Relaxed structures from a DFT study of BCl3 adsorbed on Mo(321) precovered with 23.4 B per nm²

They can include metastable forms and reference structures, such as a clean host or a free molecule. Learned potentials proposed many of the starting structures, and made any amorphous part.

A slab (B27Cl3Mo66), relaxed in rev-vdW-DF2 with the first 30 atoms held:
96
Lattice="9.9571 0 0 -1.9914 11.1768 0 0 0 25" pbc="T T F"
Mo 0 0 6
Mo 7.966 1.863 6
Mo 5.974 3.726 6
Mo 3.983 5.588 6
Mo 1.991 7.451 6
Mo 0 9.314 6
Mo 2.987 0.532 6.841
Mo 0.996 2.395 6.841
Mo 8.961 4.258 6.841
Mo 6.97 6.121 6.841
Mo 4.978 7.983 6.841
Mo 2.987 9.846 6.841
Mo 5.974 1.065 7.683
Mo 3.983 2.927 7.683
Mo 1.991 4.79 7.683
Mo 0 6.653 7.683
Mo 7.966 8.516 7.683
Mo 5.974 10.379 7.683
Mo 8.961 1.597 8.525
Mo 6.97 3.46 8.525
Mo 4.978 5.322 8.525
Mo 2.987 7.185 8.525
Mo 0.996 9.048 8.525
Mo -0.996 10.911 8.525
Mo 3.983 0.266 9.366
Mo 1.991 2.129 9.366
Mo 0 3.992 9.366
Mo 7.966 5.854 9.366
Mo 5.974 7.717 9.366
Mo 3.983 9.58 9.366
Mo 6.973 0.804 10.233
Mo 5.004 2.632 10.188
Mo 2.975 4.487 10.153
Mo 0.994 6.37 10.195
Mo -0.958 8.244 10.215
Mo 6.976 10.139 10.208
Mo 6.017 5.02 11.012
Mo 3.981 6.927 10.95
Mo -0.007 1.319 11.079
Mo 7.963 3.177 11.104
Mo 2.04 8.792 11.076
Mo 0.032 10.624 11.075
Mo 7.027 7.488 11.813
Mo 2.995 1.807 11.857
Mo 8.964 5.564 11.949
Mo 5.04 9.359 11.922
Mo 3.034 11.156 11.961
Mo 0.978 3.667 12.057
Mo 4.01 4.208 12.602
Mo 2.071 6.003 12.595
Mo 7.995 0.476 12.845
Mo 5.939 2.38 12.831
Mo 0.174 7.859 12.772
Mo 8.081 9.788 12.764
Mo 4.945 6.756 13.286
Mo 6.703 4.973 13.566
Mo 0.935 10.403 13.607
Mo 0.838 1.176 13.671
Mo 2.962 8.469 13.659
Mo 8.621 3.057 13.783
B 0.809 3.361 14.306
Mo 7.874 7.414 14.3
Mo 3.617 1.878 14.371
Mo -0.282 5.359 14.472
Mo 5.768 9.129 14.547
Mo 3.663 11.104 14.575
B 1.55 6.824 14.718
B 7.312 10.851 14.734
Mo 2.632 4.48 14.764
B -0.487 8.953 14.781
B 7.155 1.586 14.851
B 4.978 3.71 14.85
B 3.241 6.552 14.961
B 8.862 1.269 15.109
B 6.731 3.264 15.08
B 1.171 8.563 15.129
B -0.917 10.593 15.117
B 5.565 2.108 15.241
B 0.021 7.374 15.212
B 7.899 9.381 15.223
B 7.74 0.057 15.272
B 4.66 5.579 15.292
B 1.748 2.358 15.352
B 6.064 6.609 15.355
B 2.165 0.646 15.51
B 4.516 7.481 15.532
B 0.046 2.418 15.559
B 7.6 5.779 15.598
B 3.699 0.02 15.68
B 3.903 9.082 15.702
B 2.325 9.656 15.71
B 7.981 4.214 15.79
B 0.294 2.807 17.234
Cl 1.477 4.276 17.488
Cl 8.387 3.598 17.591
Cl 0.532 1.495 18.43

A slab (B27Cl3Mo66), relaxed in rev-vdW-DF2 with the first 30 atoms held:
96
Lattice="9.9571 0 0 -1.9914 11.1768 0 0 0 25" pbc="T T F"
Mo 0 0 6
Mo 7.966 1.863 6
Mo 5.974 3.726 6
Mo 3.983 5.588 6
Mo 1.991 7.451 6
Mo 0 9.314 6
Mo 2.987 0.532 6.841
Mo 0.996 2.395 6.841
Mo 8.961 4.258 6.841
Mo 6.97 6.121 6.841
Mo 4.978 7.983 6.841
Mo 2.987 9.846 6.841
Mo 5.974 1.065 7.683
Mo 3.983 2.927 7.683
Mo 1.991 4.79 7.683
Mo 0 6.653 7.683
Mo 7.966 8.516 7.683
Mo 5.974 10.379 7.683
Mo 8.961 1.597 8.525
Mo 6.97 3.46 8.525
Mo 4.978 5.322 8.525
Mo 2.987 7.185 8.525
Mo 0.996 9.048 8.525
Mo -0.996 10.911 8.525
Mo 3.983 0.266 9.366
Mo 1.991 2.129 9.366
Mo 0 3.992 9.366
Mo 7.966 5.854 9.366
Mo 5.974 7.717 9.366
Mo 3.983 9.58 9.366
Mo 6.961 0.786 10.218
Mo 4.959 2.642 10.228
Mo 2.996 4.487 10.186
Mo 1.005 6.375 10.204
Mo -0.949 8.253 10.219
Mo 6.993 10.128 10.209
Mo 7.916 3.184 10.981
Mo 5.998 5.031 11.024
Mo 3.994 6.929 10.973
Mo 0.01 1.304 11.071
Mo 2.054 8.771 11.085
Mo 0.054 10.644 11.101
Mo 7.097 7.495 11.825
Mo 0.931 3.689 11.874
Mo -0.979 5.577 11.93
Mo 5.055 9.353 11.911
Mo 2.975 1.85 11.966
Mo 3.039 11.129 11.966
Mo 2.098 5.946 12.663
Mo 8.01 0.453 12.789
Mo 5.9 2.354 12.811
Mo 3.995 4.26 12.78
Mo 0.214 7.853 12.791
Mo 8.147 9.824 12.808
Mo 5.088 6.796 13.273
Mo 8.62 2.971 13.381
Mo 6.801 4.921 13.62
Mo 2.995 8.45 13.668
Mo 0.951 10.437 13.67
Mo 0.85 1.357 13.767
B 1.965 3.485 13.845
Mo 7.952 7.379 14.331
Mo 3.629 1.952 14.504
Mo -0.045 5.207 14.48
Mo 5.804 9.171 14.518
Mo 3.695 11.091 14.591
B 7.181 1.585 14.712
B 3.327 6.4 14.671
B 1.604 6.883 14.661
B 7.371 10.924 14.749
B -0.452 8.948 14.826
B 5.139 3.693 14.852
B 8.881 1.389 15.077
B 1.209 8.547 15.137
B -0.895 10.625 15.112
B 7.797 0.118 15.231
B 5.669 2.097 15.245
B 6.852 3.244 15.157
B 4.82 5.529 15.199
B 0.065 7.326 15.165
B 7.921 9.399 15.206
B -0.217 2.843 15.35
B 6.2 6.502 15.363
B 4.55 7.445 15.428
B 2.18 0.662 15.525
B 1.566 2.575 15.525
B 8.316 4.012 15.546
Mo 2.912 4.427 15.6
B 7.838 5.63 15.576
B 3.723 0.053 15.716
B 3.928 9.027 15.689
B 2.348 9.66 15.699
B 1.725 3.113 17.25
Cl 1.219 5.01 17.423
Cl 3.621 3.307 17.735
Cl 0.856 2.042 18.383

A slab (B27Cl3Mo66), relaxed in rev-vdW-DF2 with the first 30 atoms held:
96
Lattice="9.9571 0 0 -1.9914 11.1768 0 0 0 25" pbc="T T F"
Mo 0 0 6
Mo 7.966 1.863 6
Mo 5.974 3.726 6
Mo 3.983 5.588 6
Mo 1.991 7.451 6
Mo 0 9.314 6
Mo 2.987 0.532 6.841
Mo 0.996 2.395 6.841
Mo 8.961 4.258 6.841
Mo 6.97 6.121 6.841
Mo 4.978 7.983 6.841
Mo 2.987 9.846 6.841
Mo 5.974 1.065 7.683
Mo 3.983 2.927 7.683
Mo 1.991 4.79 7.683
Mo 0 6.653 7.683
Mo 7.966 8.516 7.683
Mo 5.974 10.379 7.683
Mo 8.961 1.597 8.525
Mo 6.97 3.46 8.525
Mo 4.978 5.322 8.525
Mo 2.987 7.185 8.525
Mo 0.996 9.048 8.525
Mo -0.996 10.911 8.525
Mo 3.983 0.266 9.366
Mo 1.991 2.129 9.366
Mo 0 3.992 9.366
Mo 7.966 5.854 9.366
Mo 5.974 7.717 9.366
Mo 3.983 9.58 9.366
Mo 6.957 0.783 10.225
Mo 2.997 4.479 10.193
Mo 0.98 6.387 10.151
Mo -0.957 8.258 10.227
Mo 6.984 10.118 10.22
Mo 4.961 2.648 10.259
Mo 3.986 6.921 10.935
Mo 7.911 3.175 10.991
Mo 0.013 1.299 11.066
Mo 5.979 5.01 11.053
Mo 2.034 8.79 11.072
Mo 0.05 10.652 11.11
Mo 7.08 7.479 11.835
Mo 3.036 1.82 11.948
Mo 0.955 3.689 11.892
Mo 8.939 5.569 11.897
Mo 5.054 9.344 11.915
Mo 3.057 11.134 11.999
Mo 2.014 6.047 12.54
Mo 0.15 7.875 12.745
Mo 8.005 0.405 12.809
Mo 8.136 9.774 12.82
Mo 5.924 2.383 12.86
Mo 3.916 4.309 12.96
Mo 5.026 6.795 13.201
Mo 8.669 2.959 13.374
Mo 2.979 8.464 13.64
Mo 0.849 1.208 13.669
B 2.083 3.076 13.656
Mo 6.791 4.942 13.724
Mo 0.958 10.417 13.692
Mo -0.133 5.28 14.388
Mo 7.938 7.306 14.397
B 3.248 6.319 14.537
Mo 3.677 1.9 14.601
B 1.529 6.852 14.592
Mo 5.805 9.104 14.599
Mo 3.727 11.073 14.638
B 7.24 1.578 14.721
B -0.466 8.881 14.842
B 7.387 10.876 14.772
B 5.218 3.678 14.912
B 8.955 1.375 15.035
B 4.699 5.418 15.055
B 1.203 8.512 15.087
B 7.836 0.114 15.249
B 6.944 3.233 15.155
Mo 2.18 4.552 15.237
B 5.993 6.651 15.214
B -0.885 10.568 15.168
B 5.736 2.104 15.307
B -0.014 2.895 15.33
B 7.931 9.349 15.259
B 1.671 2.391 15.41
B 4.436 7.387 15.376
B 8.454 3.926 15.476
B 2.171 0.624 15.572
B 0.124 7.293 15.611
B 3.723 0.001 15.736
B 3.885 8.984 15.68
B 2.331 9.625 15.668
B 7.98 5.552 15.89
B 0.488 7.052 17.232
Cl 1.617 5.615 17.601
Cl 7.681 5.76 17.652
Cl 0.188 8.089 18.593

A slab (B27Cl3Mo66), relaxed in rev-vdW-DF2 with the first 30 atoms held:
96
Lattice="9.9571 0 0 -1.9914 11.1768 0 0 0 25" pbc="T T F"
Mo 0 0 6
Mo 7.966 1.863 6
Mo 5.974 3.726 6
Mo 3.983 5.588 6
Mo 1.991 7.451 6
Mo 0 9.314 6
Mo 2.987 0.532 6.841
Mo 0.996 2.395 6.841
Mo 8.961 4.258 6.841
Mo 6.97 6.121 6.841
Mo 4.978 7.983 6.841
Mo 2.987 9.846 6.841
Mo 5.974 1.065 7.683
Mo 3.983 2.927 7.683
Mo 1.991 4.79 7.683
Mo 0 6.653 7.683
Mo 7.966 8.516 7.683
Mo 5.974 10.379 7.683
Mo 8.961 1.597 8.525
Mo 6.97 3.46 8.525
Mo 4.978 5.322 8.525
Mo 2.987 7.185 8.525
Mo 0.996 9.048 8.525
Mo -0.996 10.911 8.525
Mo 3.983 0.266 9.366
Mo 1.991 2.129 9.366
Mo 0 3.992 9.366
Mo 7.966 5.854 9.366
Mo 5.974 7.717 9.366
Mo 3.983 9.58 9.366
Mo 6.971 0.805 10.226
Mo 4.997 2.643 10.193
Mo 2.967 4.477 10.165
Mo 0.986 6.361 10.194
Mo -0.958 8.244 10.213
Mo 6.981 10.142 10.21
Mo 3.977 6.932 10.926
Mo 6.022 5.024 10.991
Mo -0.007 1.32 11.105
Mo 7.971 3.181 11.104
Mo 2.038 8.789 11.074
Mo 0.029 10.628 11.079
Mo 7.052 7.479 11.8
Mo 2.986 1.803 11.867
Mo -0.983 5.55 11.944
Mo 5.041 9.37 11.903
Mo 3.026 11.16 11.946
Mo 0.998 3.655 12.141
Mo 4.02 4.242 12.627
Mo 2.094 6 12.601
Mo 8.001 0.469 12.831
Mo 5.936 2.381 12.817
Mo 0.172 7.844 12.777
Mo 8.102 9.798 12.777
Mo 4.986 6.811 13.222
Mo 6.67 4.973 13.62
Mo 2.945 8.482 13.638
Mo 0.921 10.396 13.626
Mo 0.833 1.174 13.764
Mo 8.628 3.019 13.754
Mo 7.864 7.421 14.284
Mo 3.567 1.873 14.351
B 0.75 3.343 14.51
Mo -0.301 5.357 14.473
Mo 5.752 9.114 14.529
Mo 3.639 11.085 14.557
B 3.248 6.493 14.747
B 1.533 6.843 14.659
B 7.292 10.824 14.742
B 7.119 1.556 14.806
B 4.971 3.693 14.824
Mo 2.601 4.4 14.829
B -0.496 8.939 14.785
B 8.821 1.234 15.035
B 6.714 3.224 15.1
B 4.683 5.519 15.129
B 1.168 8.549 15.126
B -0.937 10.563 15.12
B 7.705 0.027 15.243
B 5.534 2.08 15.21
B 0.018 7.364 15.202
B 7.882 9.356 15.236
B 6.042 6.613 15.339
B 2.16 0.592 15.514
B 7.926 4.269 15.482
B 4.483 7.446 15.463
B 3.697 0.021 15.692
B -0.145 2.431 15.729
B 1.682 2.353 15.66
B 7.574 5.804 15.652
B 3.88 9.043 15.698
B 2.317 9.645 15.71
B 2.373 2.928 17.067
Cl 2.207 4.717 17.417
Cl 9.272 2.71 17.456
Cl 3.345 2.065 18.247

A slab (B27Cl3Mo66), relaxed in rev-vdW-DF2 with the first 30 atoms held:
96
Lattice="9.9571 0 0 -1.9914 11.1768 0 0 0 25" pbc="T T F"
Mo 0 0 6
Mo 7.966 1.863 6
Mo 5.974 3.726 6
Mo 3.983 5.588 6
Mo 1.991 7.451 6
Mo 0 9.314 6
Mo 2.987 0.532 6.841
Mo 0.996 2.395 6.841
Mo 8.961 4.258 6.841
Mo 6.97 6.121 6.841
Mo 4.978 7.983 6.841
Mo 2.987 9.846 6.841
Mo 5.974 1.065 7.683
Mo 3.983 2.927 7.683
Mo 1.991 4.79 7.683
Mo 0 6.653 7.683
Mo 7.966 8.516 7.683
Mo 5.974 10.379 7.683
Mo 8.961 1.597 8.525
Mo 6.97 3.46 8.525
Mo 4.978 5.322 8.525
Mo 2.987 7.185 8.525
Mo 0.996 9.048 8.525
Mo -0.996 10.911 8.525
Mo 3.983 0.266 9.366
Mo 1.991 2.129 9.366
Mo 0 3.992 9.366
Mo 7.966 5.854 9.366
Mo 5.974 7.717 9.366
Mo 3.983 9.58 9.366
Mo 6.963 0.803 10.226
Mo 4.974 2.65 10.225
Mo 2.99 4.482 10.183
Mo 0.992 6.373 10.184
Mo -0.954 8.249 10.217
Mo 6.988 10.131 10.21
Mo 3.979 6.932 10.942
Mo 5.986 5.023 11.024
Mo 0.004 1.317 11.057
Mo 7.928 3.187 11.076
Mo 2.044 8.776 11.077
Mo 0.048 10.632 11.091
Mo 7.064 7.476 11.804
Mo 3.013 1.839 11.898
Mo 0.958 3.682 11.931
Mo 8.963 5.558 11.935
Mo 5.039 9.369 11.907
Mo 3.035 11.144 11.969
Mo 2.06 5.977 12.614
Mo 8.01 0.475 12.81
Mo 5.935 2.389 12.836
Mo 3.962 4.292 12.785
Mo 0.164 7.859 12.769
Mo 8.104 9.791 12.776
Mo 5.042 6.801 13.229
Mo 0.887 1.166 13.59
Mo 8.708 2.985 13.589
Mo 6.726 4.945 13.655
Mo 2.974 8.437 13.657
Mo 0.947 10.407 13.657
B 1.164 3.342 14.202
Mo 7.897 7.417 14.306
Mo 3.575 1.936 14.438
Mo -0.181 5.242 14.49
Mo 5.794 9.154 14.507
B 3.264 6.332 14.609
Mo 3.704 11.082 14.581
B 1.566 6.851 14.653
B 7.191 1.582 14.781
B 5.055 3.671 14.848
B -0.464 8.94 14.816
B 7.375 10.903 14.752
B 6.793 3.218 15.133
B 7.804 0.1 15.246
B 8.919 1.346 15.157
B 5.604 2.073 15.222
B 4.74 5.487 15.152
B 0.029 7.331 15.166
B 1.194 8.524 15.151
B 7.91 9.386 15.218
B -0.898 10.594 15.161
B 6.087 6.567 15.343
B 0.045 2.619 15.399
B 4.499 7.442 15.364
B 1.668 2.291 15.532
B 8.054 4.207 15.486
B 2.175 0.619 15.568
Mo 2.768 4.376 15.58
B 7.664 5.762 15.635
B 3.748 0.049 15.667
B 3.906 9.013 15.663
B 2.337 9.647 15.677
Cl 1.211 5.116 17.567
B 3.062 5.261 17.625
Cl 3.742 3.539 17.806
Cl 3.802 6.609 18.465

A slab (B26Mo66), relaxed in rev-vdW-DF2 with the first 30 atoms held:
92
Lattice="9.9571 0 0 -1.9914 11.1768 0 0 0 25" pbc="T T F"
Mo 0 0 6
Mo 7.966 1.863 6
Mo 5.974 3.726 6
Mo 3.983 5.588 6
Mo 1.991 7.451 6
Mo 0 9.314 6
Mo 2.987 0.532 6.841
Mo 0.996 2.395 6.841
Mo 8.961 4.258 6.841
Mo 6.97 6.121 6.841
Mo 4.978 7.983 6.841
Mo 2.987 9.846 6.841
Mo 5.974 1.065 7.683
Mo 3.983 2.927 7.683
Mo 1.991 4.79 7.683
Mo 0 6.653 7.683
Mo 7.966 8.516 7.683
Mo 5.974 10.379 7.683
Mo 8.961 1.597 8.525
Mo 6.97 3.46 8.525
Mo 4.978 5.322 8.525
Mo 2.987 7.185 8.525
Mo 0.996 9.048 8.525
Mo -0.996 10.911 8.525
Mo 3.983 0.266 9.366
Mo 1.991 2.129 9.366
Mo 0 3.992 9.366
Mo 7.966 5.854 9.366
Mo 5.974 7.717 9.366
Mo 3.983 9.58 9.366
Mo 6.971 0.789 10.222
Mo 4.963 2.629 10.197
Mo 3 4.511 10.155
Mo 1.009 6.393 10.188
Mo -0.956 8.256 10.229
Mo 6.993 10.123 10.211
Mo 7.913 3.19 10.978
Mo 6.004 5.057 11.025
Mo 4.019 6.928 11.043
Mo 0.016 1.298 11.084
Mo 2.063 8.766 11.082
Mo 0.06 10.64 11.092
Mo 0.899 3.696 11.795
Mo -0.98 5.604 11.926
Mo 7.041 7.497 11.881
Mo 5.056 9.313 11.927
Mo 3.055 11.127 11.947
Mo 2.992 1.831 11.951
Mo 4.025 4.235 12.668
Mo 2.082 5.982 12.664
Mo 8.02 0.462 12.783
Mo 5.901 2.36 12.811
Mo 0.217 7.854 12.773
Mo 8.159 9.845 12.798
Mo 8.602 2.998 13.399
Mo 4.998 6.666 13.538
B 2.049 3.427 13.561
Mo 6.86 4.939 13.553
Mo 3.043 8.467 13.721
Mo 0.988 10.406 13.65
Mo 0.853 1.416 13.851
Mo 7.984 7.361 14.336
Mo 0.089 5.174 14.512
Mo 5.866 9.238 14.476
Mo 3.693 11.167 14.543
Mo 3.566 2.049 14.596
B 7.197 1.629 14.725
B 5.132 3.698 14.837
B -0.42 8.932 14.813
B 7.386 10.955 14.751
B 1.751 6.836 14.86
B 8.915 1.437 15.131
B 6.833 3.301 15.095
Mo 3.068 4.777 15.06
B -0.882 10.622 15.059
B 7.807 0.157 15.225
B 5.658 2.129 15.232
B 1.491 3.199 15.207
B 0.125 7.311 15.171
B 1.241 8.573 15.188
B 7.95 9.403 15.18
B 2.227 0.589 15.43
B -0.197 2.925 15.413
B 3.397 6.845 15.38
B 8.344 4.018 15.547
B 6.316 6.494 15.513
B 7.926 5.625 15.598
B 3.756 0.102 15.696
B 4.751 7.74 15.662
B 4.006 9.242 15.691
B 2.373 9.726 15.698
B 4.767 5.991 15.838
